Relaxed structures from a DFT study of these cases:
- tricarbonyl(trimethylenemethane)ruthenium adsorbed on a full inhibitor layer of HCOOH (bound by HCOOH → CHO2* + ½ H2; 7.6 per nm²) on bare Ru(0001)
- the reaction Ru(tmm)(CO)3 → Ru(tmm)(CO)2* + CO* (Ru(tmm)(CO)3 = tricarbonyl(trimethylenemethane)ruthenium) at a full inhibitor layer of HCOOH (bound by HCOOH → CHO2* + ½ H2; 7.6 per nm²) on bare Ru(0001)
- the reaction [CHO2]* + Ru(tmm)(CO)3 → [CHO2]Ru(tmm)(CO)2* + CO (Ru(tmm)(CO)3 = tricarbonyl(trimethylenemethane)ruthenium) at a full inhibitor layer of HCOOH (bound by HCOOH → CHO2* + ½ H2; 7.6 per nm²) on bare Ru(0001)
- the reaction Ru(tmm)(CO)3 → C7H5O3Ru* + H* (by C-H scission; Ru(tmm)(CO)3 = tricarbonyl(trimethylenemethane)ruthenium) at a full inhibitor layer of HCOOH (bound by HCOOH → CHO2* + ½ H2; 7.6 per nm²) on bare Ru(0001)
- tricarbonyl(trimethylenemethane)ruthenium adsorbed on a full inhibitor layer of HCOOH (bound by HCOOH → CHO2* + ½ H2; 7.6 per nm²), less one molecule per cell, on bare Ru(0001)
- the reaction Ru(tmm)(CO)3 → Ru(tmm)(CO)2* + CO* (Ru(tmm)(CO)3 = tricarbonyl(trimethylenemethane)ruthenium) at a full inhibitor layer of HCOOH (bound by HCOOH → CHO2* + ½ H2; 7.6 per nm²), less one molecule per cell, on bare Ru(0001)
- the reaction Ru(tmm)(CO)3 → C7H5O3Ru* + H* (by C-H scission; Ru(tmm)(CO)3 = tricarbonyl(trimethylenemethane)ruthenium) at a full inhibitor layer of HCOOH (bound by HCOOH → CHO2* + ½ H2; 7.6 per nm²), less one molecule per cell, on bare Ru(0001)
- the reaction [CHO2]* + Ru(tmm)(CO)3 → [CHO2]Ru(tmm)(CO)2* + CO (Ru(tmm)(CO)3 = tricarbonyl(trimethylenemethane)ruthenium) at a full inhibitor layer of HCOOH (bound by HCOOH → CHO2* + ½ H2; 7.6 per nm²), less one molecule per cell, on bare Ru(0001)

They can include metastable forms and reference structures, such as a clean host or a free molecule. Learned potentials proposed many of the starting structures, and made any amorphous part.

A slab (C19H18O27Ru101), relaxed in r2SCAN+rVV10 with the first 50 atoms held:
165
Lattice="13.485 0 0 -6.7425 11.6784 0 0 0 27.5" pbc="T T F"
Ru 0 1.557 6
Ru 2.697 1.557 6
Ru 5.394 1.557 6
Ru 8.091 1.557 6
Ru 10.788 1.557 6
Ru -1.349 3.893 6
Ru 1.348 3.893 6
Ru 4.045 3.893 6
Ru 6.742 3.893 6
Ru 9.439 3.893 6
Ru -2.697 6.229 6
Ru 0 6.229 6
Ru 2.697 6.229 6
Ru 5.394 6.229 6
Ru 8.091 6.229 6
Ru -4.046 8.564 6
Ru -1.349 8.564 6
Ru 1.348 8.564 6
Ru 4.045 8.564 6
Ru 6.742 8.564 6
Ru -5.394 10.9 6
Ru -2.697 10.9 6
Ru 0 10.9 6
Ru 2.697 10.9 6
Ru 5.394 10.9 6
Ru 1.348 0.779 8.126
Ru 4.045 0.779 8.126
Ru 6.742 0.779 8.126
Ru 9.439 0.779 8.126
Ru 12.136 0.779 8.126
Ru 0 3.114 8.126
Ru 2.697 3.114 8.126
Ru 5.394 3.114 8.126
Ru 8.091 3.114 8.126
Ru 10.788 3.114 8.126
Ru -1.349 5.45 8.126
Ru 1.348 5.45 8.126
Ru 4.045 5.45 8.126
Ru 6.742 5.45 8.126
Ru 9.439 5.45 8.126
Ru -2.697 7.786 8.126
Ru 0 7.786 8.126
Ru 2.697 7.786 8.126
Ru 5.394 7.786 8.126
Ru 8.091 7.786 8.126
Ru -4.046 10.121 8.126
Ru -1.349 10.121 8.126
Ru 1.348 10.121 8.126
Ru 4.045 10.121 8.126
Ru 6.742 10.121 8.126
Ru 5.398 6.223 10.245
Ru 1.348 8.567 10.239
Ru 4.043 8.568 10.249
Ru 2.693 10.909 10.249
Ru 0.008 1.56 10.255
Ru 2.7 1.558 10.257
Ru 5.389 1.555 10.257
Ru 8.092 1.56 10.252
Ru 10.794 1.564 10.252
Ru -1.346 3.893 10.253
Ru 1.349 3.898 10.265
Ru 4.047 3.887 10.253
Ru 6.739 3.888 10.255
Ru 9.441 3.892 10.255
Ru -2.693 6.224 10.252
Ru 0.005 6.23 10.257
Ru 2.703 6.224 10.253
Ru 8.092 6.226 10.254
Ru -4.052 8.562 10.252
Ru -1.346 8.564 10.253
Ru 6.736 8.562 10.251
Ru -5.394 10.898 10.257
Ru -2.701 10.898 10.264
Ru -0.001 10.892 10.258
Ru 5.392 10.903 10.255
Ru 2.686 7.792 12.246
Ru 1.349 0.738 12.298
Ru 6.78 0.749 12.295
Ru 4.051 0.76 12.3
Ru 9.479 0.802 12.29
Ru 12.124 0.798 12.289
Ru 0.021 3.119 12.301
Ru 2.681 3.095 12.305
Ru 5.407 3.1 12.302
Ru 8.068 3.114 12.29
Ru 10.79 3.153 12.295
Ru 4.052 5.444 12.286
Ru 9.461 5.437 12.294
Ru -1.306 5.478 12.298
Ru 1.398 5.479 12.3
Ru 6.744 5.465 12.286
Ru -2.723 7.792 12.283
Ru 0.002 7.792 12.29
Ru 5.347 7.8 12.285
Ru 8.054 7.761 12.289
Ru -4.053 10.076 12.296
Ru -1.363 10.131 12.305
Ru 1.351 10.124 12.287
Ru 4.035 10.104 12.285
Ru 6.742 10.13 12.289
O 7.869 3.121 14.347
O -2.877 7.881 14.348
O 1.321 10.244 14.344
O 1.256 0.498 14.366
O 4.14 0.605 14.36
O 7.032 0.565 14.367
O 9.707 0.84 14.354
O 11.949 0.852 14.357
O 2.461 3.006 14.366
O 0.208 3.121 14.359
O 5.614 3.074 14.36
O 10.741 3.379 14.354
O 9.577 5.3 14.364
O 3.949 5.479 14.361
O 6.764 5.637 14.354
O -1.12 5.696 14.36
O 1.713 5.69 14.383
O 7.875 7.584 14.359
O -0.09 7.701 14.351
O 5.113 7.942 14.367
O -4.057 9.79 14.37
O 4.034 9.909 14.364
O -1.49 10.322 14.386
O 6.797 10.275 14.36
C 10.827 0.85 14.918
C 1.326 3.016 14.916
C 6.745 3.1 14.906
C 10.174 4.345 14.919
C 2.844 5.598 14.932
C 7.309 6.614 14.918
C -0.617 6.708 14.912
C -3.504 8.803 14.917
C 4.596 8.939 14.926
C -6.1 11.233 14.92
C -2.04 11.32 14.926
C 0.864 11.262 14.912
H 10.823 0.859 16.015
H 1.32 2.954 16.012
H 6.753 3.108 16.001
H 10.2 4.352 16.017
H 2.858 5.632 16.03
H 7.287 6.624 16.016
H -0.635 6.721 16.01
H -3.557 8.757 16.013
H 4.617 8.952 16.025
H -6.122 11.244 16.018
H -2.026 11.347 16.026
H 0.948 11.293 16.005
H 4.243 2.235 16.172
H 5.205 4.428 16.779
C 3.752 2.222 17.138
H 3.004 1.449 17.277
C 4.698 4.358 17.734
O 7.768 1.521 17.798
C 3.598 3.45 17.853
C 6.76 1.899 18.194
H 4.694 5.255 18.343
Ru 5.095 2.483 18.929
C 3.038 3.341 19.163
H 2.278 2.591 19.346
C 4.685 0.806 19.744
H 3 4.221 19.792
O -2.343 11.48 20.212
C 5.857 3.345 20.459
O 6.292 3.889 21.367

A slab (C19H18O27Ru101), relaxed in r2SCAN+rVV10 with the first 50 atoms held:
165
Lattice="13.485 0 0 -6.7425 11.6784 0 0 0 27.5" pbc="T T F"
Ru 0 1.557 6
Ru 2.697 1.557 6
Ru 5.394 1.557 6
Ru 8.091 1.557 6
Ru 10.788 1.557 6
Ru -1.349 3.893 6
Ru 1.348 3.893 6
Ru 4.045 3.893 6
Ru 6.742 3.893 6
Ru 9.439 3.893 6
Ru -2.697 6.229 6
Ru 0 6.229 6
Ru 2.697 6.229 6
Ru 5.394 6.229 6
Ru 8.091 6.229 6
Ru -4.046 8.564 6
Ru -1.349 8.564 6
Ru 1.348 8.564 6
Ru 4.045 8.564 6
Ru 6.742 8.564 6
Ru -5.394 10.9 6
Ru -2.697 10.9 6
Ru 0 10.9 6
Ru 2.697 10.9 6
Ru 5.394 10.9 6
Ru 1.348 0.779 8.126
Ru 4.045 0.779 8.126
Ru 6.742 0.779 8.126
Ru 9.439 0.779 8.126
Ru 12.136 0.779 8.126
Ru 0 3.114 8.126
Ru 2.697 3.114 8.126
Ru 5.394 3.114 8.126
Ru 8.091 3.114 8.126
Ru 10.788 3.114 8.126
Ru -1.349 5.45 8.126
Ru 1.348 5.45 8.126
Ru 4.045 5.45 8.126
Ru 6.742 5.45 8.126
Ru 9.439 5.45 8.126
Ru -2.697 7.786 8.126
Ru 0 7.786 8.126
Ru 2.697 7.786 8.126
Ru 5.394 7.786 8.126
Ru 8.091 7.786 8.126
Ru -4.046 10.121 8.126
Ru -1.349 10.121 8.126
Ru 1.348 10.121 8.126
Ru 4.045 10.121 8.126
Ru 6.742 10.121 8.126
Ru 5.399 6.223 10.245
Ru 1.348 8.567 10.239
Ru 4.043 8.568 10.249
Ru 2.693 10.909 10.249
Ru 0.008 1.56 10.255
Ru 2.7 1.557 10.256
Ru 5.389 1.555 10.257
Ru 8.092 1.56 10.253
Ru 10.794 1.564 10.253
Ru -1.346 3.893 10.252
Ru 1.349 3.898 10.265
Ru 4.047 3.887 10.253
Ru 6.739 3.888 10.255
Ru 9.44 3.892 10.256
Ru -2.693 6.224 10.253
Ru 0.005 6.229 10.257
Ru 2.703 6.224 10.253
Ru 8.092 6.226 10.254
Ru -4.052 8.562 10.252
Ru -1.345 8.563 10.253
Ru 6.736 8.562 10.251
Ru -5.394 10.898 10.257
Ru -2.701 10.898 10.264
Ru -0.001 10.892 10.258
Ru 5.392 10.903 10.255
Ru 2.686 7.792 12.247
Ru 1.349 0.739 12.298
Ru 6.78 0.749 12.295
Ru 4.051 0.76 12.299
Ru 9.479 0.802 12.29
Ru 12.124 0.798 12.289
Ru 0.02 3.119 12.299
Ru 2.681 3.095 12.305
Ru 5.407 3.099 12.302
Ru 8.067 3.115 12.292
Ru 10.79 3.153 12.295
Ru 4.052 5.444 12.286
Ru 9.461 5.437 12.294
Ru -1.306 5.478 12.298
Ru 1.398 5.479 12.301
Ru 6.744 5.465 12.286
Ru -2.723 7.792 12.283
Ru 0.002 7.792 12.291
Ru 5.347 7.8 12.285
Ru 8.054 7.761 12.289
Ru -4.053 10.076 12.296
Ru -1.363 10.13 12.304
Ru 1.352 10.124 12.287
Ru 4.035 10.104 12.285
Ru 6.742 10.13 12.289
O 7.867 3.122 14.35
O -2.877 7.881 14.349
O 1.322 10.243 14.344
O 1.256 0.499 14.366
O 4.141 0.602 14.358
O 7.032 0.565 14.367
O 9.707 0.84 14.354
O 11.949 0.851 14.357
O 2.455 3.007 14.365
O 0.202 3.122 14.357
O 5.613 3.074 14.361
O 10.74 3.379 14.354
O 9.578 5.3 14.364
O 3.952 5.475 14.362
O 6.765 5.637 14.354
O -1.119 5.696 14.36
O 1.716 5.689 14.385
O 7.875 7.585 14.359
O -0.089 7.7 14.351
O 5.113 7.941 14.367
O -4.057 9.791 14.37
O 4.034 9.909 14.364
O -1.488 10.319 14.385
O 6.798 10.275 14.36
C 10.827 0.85 14.918
C 1.32 3.02 14.914
C 6.743 3.1 14.909
C 10.174 4.345 14.919
C 2.847 5.593 14.933
C 7.309 6.615 14.917
C -0.616 6.707 14.912
C -3.503 8.804 14.918
C 4.596 8.939 14.926
C -6.1 11.233 14.921
C -2.039 11.318 14.924
C 0.865 11.262 14.912
H 10.823 0.858 16.015
H 1.313 2.962 16.011
H 6.751 3.107 16.004
H 10.201 4.353 16.017
H 2.862 5.622 16.032
H 7.287 6.625 16.015
H -0.635 6.721 16.01
H -3.555 8.758 16.014
H 4.617 8.952 16.025
H -6.121 11.244 16.019
H -2.025 11.346 16.025
H 0.95 11.293 16.005
H 4.257 2.26 16.138
H 5.206 4.396 16.925
H 2.973 1.412 17.135
C 3.729 2.189 17.08
O 7.718 1.482 17.816
C 3.55 3.368 17.867
C 4.657 4.274 17.852
C 6.694 1.809 18.213
H 4.635 5.131 18.515
Ru 5 2.322 18.933
C 2.937 3.174 19.143
H 2.167 2.42 19.244
C 4.559 0.588 19.594
H 2.877 4.01 19.829
O -2.493 11.223 19.953
C 5.694 3.059 20.558
O 6.085 3.527 21.526

A slab (C19H18O27Ru101), relaxed in r2SCAN+rVV10 with the first 50 atoms held:
165
Lattice="13.485 0 0 -6.7425 11.6784 0 0 0 27.5" pbc="T T F"
Ru 0 1.557 6
Ru 2.697 1.557 6
Ru 5.394 1.557 6
Ru 8.091 1.557 6
Ru 10.788 1.557 6
Ru -1.349 3.893 6
Ru 1.348 3.893 6
Ru 4.045 3.893 6
Ru 6.742 3.893 6
Ru 9.439 3.893 6
Ru -2.697 6.229 6
Ru 0 6.229 6
Ru 2.697 6.229 6
Ru 5.394 6.229 6
Ru 8.091 6.229 6
Ru -4.046 8.564 6
Ru -1.349 8.564 6
Ru 1.348 8.564 6
Ru 4.045 8.564 6
Ru 6.742 8.564 6
Ru -5.394 10.9 6
Ru -2.697 10.9 6
Ru 0 10.9 6
Ru 2.697 10.9 6
Ru 5.394 10.9 6
Ru 1.348 0.779 8.126
Ru 4.045 0.779 8.126
Ru 6.742 0.779 8.126
Ru 9.439 0.779 8.126
Ru 12.136 0.779 8.126
Ru 0 3.114 8.126
Ru 2.697 3.114 8.126
Ru 5.394 3.114 8.126
Ru 8.091 3.114 8.126
Ru 10.788 3.114 8.126
Ru -1.349 5.45 8.126
Ru 1.348 5.45 8.126
Ru 4.045 5.45 8.126
Ru 6.742 5.45 8.126
Ru 9.439 5.45 8.126
Ru -2.697 7.786 8.126
Ru 0 7.786 8.126
Ru 2.697 7.786 8.126
Ru 5.394 7.786 8.126
Ru 8.091 7.786 8.126
Ru -4.046 10.121 8.126
Ru -1.349 10.121 8.126
Ru 1.348 10.121 8.126
Ru 4.045 10.121 8.126
Ru 6.742 10.121 8.126
Ru 0.018 1.57 10.242
Ru 10.781 1.568 10.236
Ru 4.048 3.888 10.248
Ru -2.693 6.22 10.249
Ru 5.395 6.228 10.248
Ru -4.05 8.557 10.246
Ru 1.348 8.567 10.246
Ru 6.739 8.564 10.245
Ru 5.393 10.897 10.23
Ru 2.699 1.553 10.253
Ru 5.389 1.557 10.251
Ru 8.092 1.563 10.256
Ru -1.346 3.879 10.257
Ru 1.352 3.901 10.264
Ru 6.739 3.887 10.256
Ru 9.44 3.889 10.259
Ru 0.006 6.229 10.257
Ru 2.701 6.235 10.259
Ru 8.09 6.224 10.251
Ru -1.345 8.559 10.251
Ru 4.041 8.573 10.255
Ru -5.404 10.901 10.254
Ru -2.701 10.895 10.258
Ru -0.003 10.892 10.256
Ru 2.698 10.911 10.258
Ru 1.36 0.728 12.306
Ru 4.05 0.754 12.288
Ru 6.766 0.753 12.284
Ru 9.462 0.795 12.306
Ru 12.157 0.817 12.328
Ru 0.05 3.133 12.312
Ru 2.694 3.08 12.295
Ru 5.404 3.098 12.299
Ru 8.062 3.113 12.303
Ru 10.77 3.143 12.311
Ru 4.046 5.431 12.289
Ru 9.457 5.433 12.288
Ru -1.308 5.465 12.295
Ru 1.397 5.471 12.3
Ru 6.738 5.465 12.286
Ru -2.72 7.778 12.277
Ru 0 7.779 12.294
Ru 2.71 7.82 12.295
Ru 5.356 7.806 12.286
Ru 8.055 7.753 12.283
Ru -4.058 10.066 12.284
Ru -1.372 10.125 12.299
Ru 1.328 10.123 12.29
Ru 6.727 10.127 12.289
Ru 4.045 10.174 12.289
C 12.208 1.125 14.155
O 4.098 0.596 14.342
O 5.587 3.066 14.347
O 9.549 5.302 14.349
O 6.753 5.632 14.349
O -1.136 5.662 14.349
O 7.882 7.567 14.345
O -0.089 7.655 14.341
O -2.868 7.841 14.34
O 5.146 7.918 14.342
O 1.343 0.401 14.383
O 6.924 0.569 14.351
O 9.603 0.66 14.398
O 2.536 2.913 14.354
O 7.839 3.103 14.358
O 0.302 3.16 14.372
O 10.673 3.358 14.366
O 3.911 5.372 14.355
O 1.667 5.518 14.371
O 2.897 7.963 14.36
O -4.06 9.738 14.353
O 1.164 10.222 14.353
O 6.811 10.221 14.357
O -1.551 10.304 14.381
O 3.981 10.394 14.365
C 1.413 2.958 14.919
C 6.708 3.074 14.912
C 10.118 4.338 14.919
C 2.793 5.433 14.92
C 7.305 6.607 14.909
C -0.618 6.665 14.906
C 4.029 7.999 14.907
C -3.508 8.753 14.907
C -5.965 11.09 14.918
C 0.664 11.229 14.909
C -2.121 11.299 14.915
C 3.385 11.332 14.942
O 12.242 1.235 15.311
H 1.404 2.838 16.011
H 6.707 3.053 16.008
H 10.128 4.355 16.014
H 2.799 5.413 16.019
H 7.283 6.622 16.007
H -0.625 6.67 16
H 4.042 8.084 16.002
H -3.573 8.703 16.002
H -5.865 11.001 16.006
H 0.653 11.227 16.008
H -2.154 11.307 16.014
H 3.353 11.288 16.038
C 10.045 1.946 17.31
O 8.9 2.057 17.364
C -1.15 3.586 17.365
Ru 11.916 1.754 17.45
O -0.856 4.696 17.466
H 5.755 10.636 17.496
H 1.026 0.506 17.616
C 5.258 11.305 18.191
C 0.436 1.128 18.277
H 4.339 10.938 18.632
H 0.973 1.925 18.776
C 12.769 0.584 18.917
C 11.965 1.584 19.584
H 11.026 1.276 20.029
H -1.013 2.393 20.096

A slab (C19H18O27Ru101), relaxed in r2SCAN+rVV10 with the first 50 atoms held:
165
Lattice="13.485 0 0 -6.7425 11.6784 0 0 0 27.5" pbc="T T F"
Ru 0 1.557 6
Ru 2.697 1.557 6
Ru 5.394 1.557 6
Ru 8.091 1.557 6
Ru 10.788 1.557 6
Ru -1.349 3.893 6
Ru 1.348 3.893 6
Ru 4.045 3.893 6
Ru 6.742 3.893 6
Ru 9.439 3.893 6
Ru -2.697 6.229 6
Ru 0 6.229 6
Ru 2.697 6.229 6
Ru 5.394 6.229 6
Ru 8.091 6.229 6
Ru -4.046 8.564 6
Ru -1.349 8.564 6
Ru 1.348 8.564 6
Ru 4.045 8.564 6
Ru 6.742 8.564 6
Ru -5.394 10.9 6
Ru -2.697 10.9 6
Ru 0 10.9 6
Ru 2.697 10.9 6
Ru 5.394 10.9 6
Ru 1.348 0.779 8.126
Ru 4.045 0.779 8.126
Ru 6.742 0.779 8.126
Ru 9.439 0.779 8.126
Ru 12.136 0.779 8.126
Ru 0 3.114 8.126
Ru 2.697 3.114 8.126
Ru 5.394 3.114 8.126
Ru 8.091 3.114 8.126
Ru 10.788 3.114 8.126
Ru -1.349 5.45 8.126
Ru 1.348 5.45 8.126
Ru 4.045 5.45 8.126
Ru 6.742 5.45 8.126
Ru 9.439 5.45 8.126
Ru -2.697 7.786 8.126
Ru 0 7.786 8.126
Ru 2.697 7.786 8.126
Ru 5.394 7.786 8.126
Ru 8.091 7.786 8.126
Ru -4.046 10.121 8.126
Ru -1.349 10.121 8.126
Ru 1.348 10.121 8.126
Ru 4.045 10.121 8.126
Ru 6.742 10.121 8.126
Ru 2.697 1.555 10.246
Ru 5.386 1.555 10.245
Ru 8.094 1.563 10.244
Ru 4.045 3.888 10.239
Ru 6.738 3.888 10.25
Ru 2.69 6.227 10.241
Ru 5.398 6.224 10.235
Ru 8.094 6.226 10.249
Ru 1.352 8.561 10.247
Ru 4.049 8.572 10.236
Ru 6.738 8.56 10.243
Ru -5.394 10.893 10.249
Ru 5.392 10.907 10.249
Ru 0.004 1.56 10.251
Ru 10.793 1.569 10.252
Ru -1.344 3.903 10.274
Ru 1.345 3.901 10.265
Ru 9.439 3.894 10.254
Ru -2.669 6.227 10.275
Ru -0.002 6.247 10.267
Ru -4.044 8.557 10.252
Ru -1.331 8.555 10.262
Ru -2.698 10.895 10.261
Ru -0.006 10.881 10.256
Ru 2.691 10.91 10.251
Ru 1.346 0.727 12.283
Ru 4.045 0.76 12.289
Ru 6.764 0.764 12.27
Ru 9.476 0.804 12.283
Ru 12.118 0.8 12.286
Ru 0.034 3.097 12.3
Ru 2.694 3.084 12.284
Ru 5.393 3.103 12.286
Ru 8.052 3.118 12.29
Ru 10.773 3.151 12.298
Ru 9.452 5.441 12.286
Ru 1.385 5.473 12.314
Ru 4.04 5.451 12.265
Ru 6.735 5.468 12.275
Ru -2.729 7.785 12.301
Ru 2.745 7.758 12.254
Ru 5.338 7.803 12.274
Ru 8.049 7.761 12.28
Ru -4.054 10.073 12.287
Ru -1.368 10.13 12.31
Ru 4.039 10.112 12.282
Ru 6.737 10.126 12.276
Ru 1.349 10.179 12.321
Ru -1.302 5.442 12.368
Ru 0.021 7.807 12.557
H 1.471 8.486 13.247
O 1.255 0.469 14.348
O 2.542 2.912 14.347
O 0.295 2.979 14.348
O 5.546 3.107 14.338
O 3.946 5.437 14.328
O 6.722 5.65 14.339
O 7.818 7.602 14.349
O 4.097 0.615 14.351
O 6.936 0.694 14.35
O 9.697 0.855 14.351
O 11.939 0.867 14.36
O 7.797 3.154 14.356
O 10.577 3.344 14.362
O 9.48 5.301 14.357
O 1.697 5.485 14.395
O -3.027 7.849 14.369
O 5.104 7.951 14.361
O -4.098 9.816 14.362
O 4.063 9.94 14.371
O -1.519 10.343 14.397
O 6.778 10.263 14.35
O 1.341 10.453 14.383
O -1.098 5.46 14.498
C -0.224 7.79 14.46
H -1.245 7.562 14.717
C 10.815 0.856 14.916
C 1.416 2.871 14.902
C 6.663 3.137 14.903
C 9.962 4.29 14.914
C 2.841 5.376 14.909
C 7.251 6.632 14.905
C -3.631 8.795 14.922
C 4.651 8.978 14.921
C -6.111 11.216 14.909
C -2.091 11.336 14.926
C 0.833 11.458 14.922
H 2.472 7.59 15.283
C -0.871 4.937 15.607
C 0.464 8.271 15.624
H -1.19 3.902 15.77
H 10.811 0.854 16.015
H 1.412 2.769 15.996
H 6.652 3.15 16.001
H 9.871 4.242 16.008
H 2.881 5.242 15.996
H 7.214 6.646 16.003
C 1.827 8.116 15.973
H -3.744 8.74 16.014
H 4.745 9.018 16.015
H -6.134 11.234 16.007
H -2.104 11.358 16.027
H 0.924 11.534 16.016
H -1.446 8.712 16.53
H 2.308 8.942 16.486
O -0.331 5.47 16.619
C -0.376 8.774 16.684
H -0.058 9.671 17.208
Ru 0.663 7.079 17.647
C 1.913 5.721 18.237
O 2.66 4.969 18.661
C 1.485 8.346 18.703
C -0.704 6.755 18.964
O 1.994 9.152 19.341
O -1.52 6.631 19.749

A slab (C19H18O27Ru101), relaxed in r2SCAN+rVV10 with the first 50 atoms held:
165
Lattice="13.485 0 0 -6.7425 11.6784 0 0 0 27.5" pbc="T T F"
Ru 0 1.557 6
Ru 2.697 1.557 6
Ru 5.394 1.557 6
Ru 8.091 1.557 6
Ru 10.788 1.557 6
Ru -1.349 3.893 6
Ru 1.348 3.893 6
Ru 4.045 3.893 6
Ru 6.742 3.893 6
Ru 9.439 3.893 6
Ru -2.697 6.229 6
Ru 0 6.229 6
Ru 2.697 6.229 6
Ru 5.394 6.229 6
Ru 8.091 6.229 6
Ru -4.046 8.564 6
Ru -1.349 8.564 6
Ru 1.348 8.564 6
Ru 4.045 8.564 6
Ru 6.742 8.564 6
Ru -5.394 10.9 6
Ru -2.697 10.9 6
Ru 0 10.9 6
Ru 2.697 10.9 6
Ru 5.394 10.9 6
Ru 1.348 0.779 8.126
Ru 4.045 0.779 8.126
Ru 6.742 0.779 8.126
Ru 9.439 0.779 8.126
Ru 12.136 0.779 8.126
Ru 0 3.114 8.126
Ru 2.697 3.114 8.126
Ru 5.394 3.114 8.126
Ru 8.091 3.114 8.126
Ru 10.788 3.114 8.126
Ru -1.349 5.45 8.126
Ru 1.348 5.45 8.126
Ru 4.045 5.45 8.126
Ru 6.742 5.45 8.126
Ru 9.439 5.45 8.126
Ru -2.697 7.786 8.126
Ru 0 7.786 8.126
Ru 2.697 7.786 8.126
Ru 5.394 7.786 8.126
Ru 8.091 7.786 8.126
Ru -4.046 10.121 8.126
Ru -1.349 10.121 8.126
Ru 1.348 10.121 8.126
Ru 4.045 10.121 8.126
Ru 6.742 10.121 8.126
Ru 2.697 1.556 10.246
Ru 5.386 1.555 10.245
Ru 8.095 1.563 10.244
Ru 4.045 3.888 10.239
Ru 2.689 6.227 10.242
Ru 5.398 6.224 10.236
Ru 8.094 6.225 10.248
Ru 1.351 8.56 10.248
Ru 4.049 8.571 10.236
Ru 6.738 8.559 10.243
Ru -5.394 10.893 10.248
Ru 5.392 10.906 10.249
Ru 0.004 1.561 10.251
Ru 10.793 1.57 10.251
Ru -1.342 3.901 10.27
Ru 1.345 3.901 10.265
Ru 6.738 3.888 10.25
Ru 9.44 3.894 10.255
Ru -2.673 6.231 10.269
Ru 0.003 6.252 10.264
Ru -4.045 8.558 10.25
Ru -1.328 8.554 10.263
Ru -2.698 10.895 10.261
Ru -0.005 10.88 10.257
Ru 2.691 10.91 10.252
Ru 1.346 0.726 12.282
Ru 4.045 0.762 12.286
Ru 6.764 0.764 12.268
Ru 9.477 0.805 12.283
Ru 12.119 0.797 12.285
Ru 0.03 3.098 12.3
Ru 2.689 3.086 12.286
Ru 5.394 3.102 12.287
Ru 8.055 3.118 12.291
Ru 10.779 3.151 12.301
Ru 4.038 5.45 12.266
Ru 9.455 5.437 12.287
Ru -1.305 5.452 12.34
Ru 1.383 5.477 12.318
Ru 6.735 5.468 12.275
Ru -2.729 7.785 12.296
Ru 2.741 7.76 12.254
Ru 5.337 7.801 12.275
Ru 8.051 7.76 12.28
Ru -4.053 10.073 12.288
Ru -1.367 10.131 12.311
Ru 4.04 10.111 12.282
Ru 6.738 10.123 12.276
Ru 1.349 10.177 12.321
Ru 0.037 7.819 12.614
H 1.496 8.47 13.292
O 1.255 0.46 14.346
O 4.093 0.629 14.347
O 6.939 0.699 14.345
O 9.701 0.863 14.35
O 2.522 2.906 14.343
O 5.552 3.107 14.338
O 3.944 5.426 14.332
O 6.727 5.647 14.338
O 7.826 7.598 14.348
O 6.778 10.254 14.349
O 11.943 0.851 14.355
O 0.27 2.972 14.356
O 7.804 3.153 14.356
O 10.618 3.339 14.37
O 9.493 5.283 14.355
O -1.218 5.411 14.433
O 1.696 5.492 14.412
O -3.018 7.846 14.352
O 5.098 7.943 14.362
O -4.093 9.81 14.364
O 4.057 9.933 14.37
O -1.523 10.358 14.395
O 1.352 10.464 14.384
C -0.214 7.913 14.508
H -1.239 7.672 14.755
C 10.821 0.857 14.914
C 1.396 2.842 14.897
C 6.671 3.136 14.902
C 10.016 4.293 14.92
C 2.845 5.378 14.922
C 7.262 6.626 14.905
C -3.617 8.788 14.916
C 4.638 8.968 14.921
C -6.111 11.207 14.907
C -2.093 11.352 14.924
C 0.844 11.47 14.92
H 2.411 7.536 15.367
C -0.757 5.352 15.578
C 0.467 8.379 15.692
H -0.073 4.542 15.844
H 10.818 0.861 16.012
H 1.403 2.701 15.988
H 6.659 3.147 16
H 9.963 4.273 16.017
H 2.892 5.258 16.012
H 7.232 6.637 16.003
H -3.714 8.725 16.009
H 4.725 9.005 16.017
H -6.132 11.225 16.005
H -2.103 11.377 16.025
H 0.942 11.555 16.012
C 1.793 8.088 16.058
O -1.086 6.185 16.487
H -1.395 9.006 16.605
H 2.324 8.81 16.667
C -0.327 8.945 16.768
H 0.094 9.791 17.303
Ru 0.409 7.106 17.703
C 1.295 5.428 18.087
O 1.819 4.45 18.361
C 1.562 8.053 18.808
C -0.934 7.013 19.059
O 2.268 8.644 19.49
O -1.712 7.018 19.893
